Relaxed structures from a DFT study of HCl adsorbed on fluorinated wurtzite ZnO(0001), with 5.6 bridging F per nm²

They can include metastable forms and reference structures, such as a clean host or a free molecule. Learned potentials proposed many of the starting structures, and made any amorphous part.

A slab (ClF6H7O48Zn48), relaxed in r2SCAN+rVV10 with the first 54 atoms held:
110
Lattice="11.174 0 0 -5.587 9.677 0 0 0 28" pbc="T T F"
H 0.863 1.576 5
H 6.45 1.576 5
H 0.863 4.802 5
H 6.45 4.801 5
H 0.863 8.027 5
H 6.45 8.027 5
O 0.86 1.577 5.964
O 6.447 1.577 5.964
O 3.672 3.197 5.997
O 9.259 3.197 5.997
O 0.86 4.803 5.964
O 6.447 4.803 5.964
O -1.915 6.423 5.997
O 3.672 6.423 5.997
O 0.86 8.028 5.964
O 6.447 8.029 5.964
O -1.915 9.648 5.997
O 3.672 9.649 5.997
Zn 4.475 1.585 6.592
Zn 10.062 1.585 6.592
Zn 1.898 3.19 6.626
Zn 7.486 3.19 6.626
Zn -1.112 4.81 6.592
Zn 4.475 4.81 6.592
Zn -3.688 6.416 6.626
Zn 1.899 6.416 6.626
Zn -1.112 8.036 6.592
Zn 4.475 8.036 6.592
Zn -3.688 9.642 6.626
Zn 1.898 9.642 6.626
O 4.606 1.587 8.586
O 10.193 1.587 8.586
O 1.752 3.179 8.559
O 7.339 3.179 8.559
O -0.981 4.812 8.586
O 4.606 4.812 8.586
O 1.752 6.405 8.559
O 7.339 6.405 8.559
O -0.981 8.038 8.586
O 4.606 8.038 8.586
O -3.836 9.63 8.559
O 1.752 9.63 8.559
Zn 3.638 3.2 9.166
Zn 9.225 3.2 9.166
Zn -1.949 6.425 9.166
Zn 3.638 6.425 9.166
Zn -1.949 9.651 9.166
Zn 3.638 9.651 9.166
Zn 0.864 1.565 9.272
Zn 6.451 1.565 9.272
Zn 0.864 4.791 9.272
Zn 6.451 4.79 9.272
Zn 0.864 8.016 9.272
Zn 6.451 8.016 9.272
O 3.625 3.231 11.133
O 9.17 3.169 11.132
O -1.957 6.422 11.121
O 3.604 6.439 11.123
O -2.008 9.638 11.149
O 3.587 9.63 11.144
O 0.897 1.573 11.247
O 6.453 1.59 11.221
O 0.881 4.795 11.202
O 6.456 4.779 11.23
O 0.867 8.028 11.204
O 6.467 8.026 11.249
Zn 4.546 1.588 11.694
Zn 10.146 1.567 11.689
Zn -1.024 4.786 11.674
Zn -1.015 8.037 11.747
Zn 4.555 4.854 11.768
Zn 4.551 8.023 11.756
Zn 1.814 3.217 11.897
Zn 1.785 6.42 11.91
Zn 7.401 6.382 11.867
Zn 1.742 9.637 11.91
Zn 7.367 3.18 11.968
Zn -3.803 9.631 11.968
O 10.166 1.504 13.643
O 4.473 1.607 13.624
O -1.039 4.725 13.596
O 4.524 4.951 13.709
O -1.019 8.042 13.682
O 4.577 8.066 13.714
O 7.492 6.335 13.838
O 1.761 6.394 13.836
O 1.86 3.249 13.893
O 1.708 9.665 13.883
O 7.406 3.167 13.971
O -3.839 9.629 14.056
Zn 3.586 9.637 14.199
Zn 9.323 3.136 14.318
Zn 3.761 3.274 14.296
Zn -1.798 6.375 14.276
Zn -1.86 9.646 14.343
Zn 0.785 1.69 14.382
Zn 6.398 7.873 14.393
Zn 6.239 1.579 14.549
Zn 0.72 4.829 14.487
Zn 3.641 6.513 14.533
Zn 6.318 4.811 14.559
Zn 0.764 7.995 14.675
F -0.206 3.093 15.595
F 5.319 3.22 15.632
F -0.31 6.302 15.641
F 5.282 0.047 15.671
F 5.646 6.473 15.678
F 9.734 0.131 16.25
Cl 2.578 7.518 16.46
H 3.651 9.004 16.543
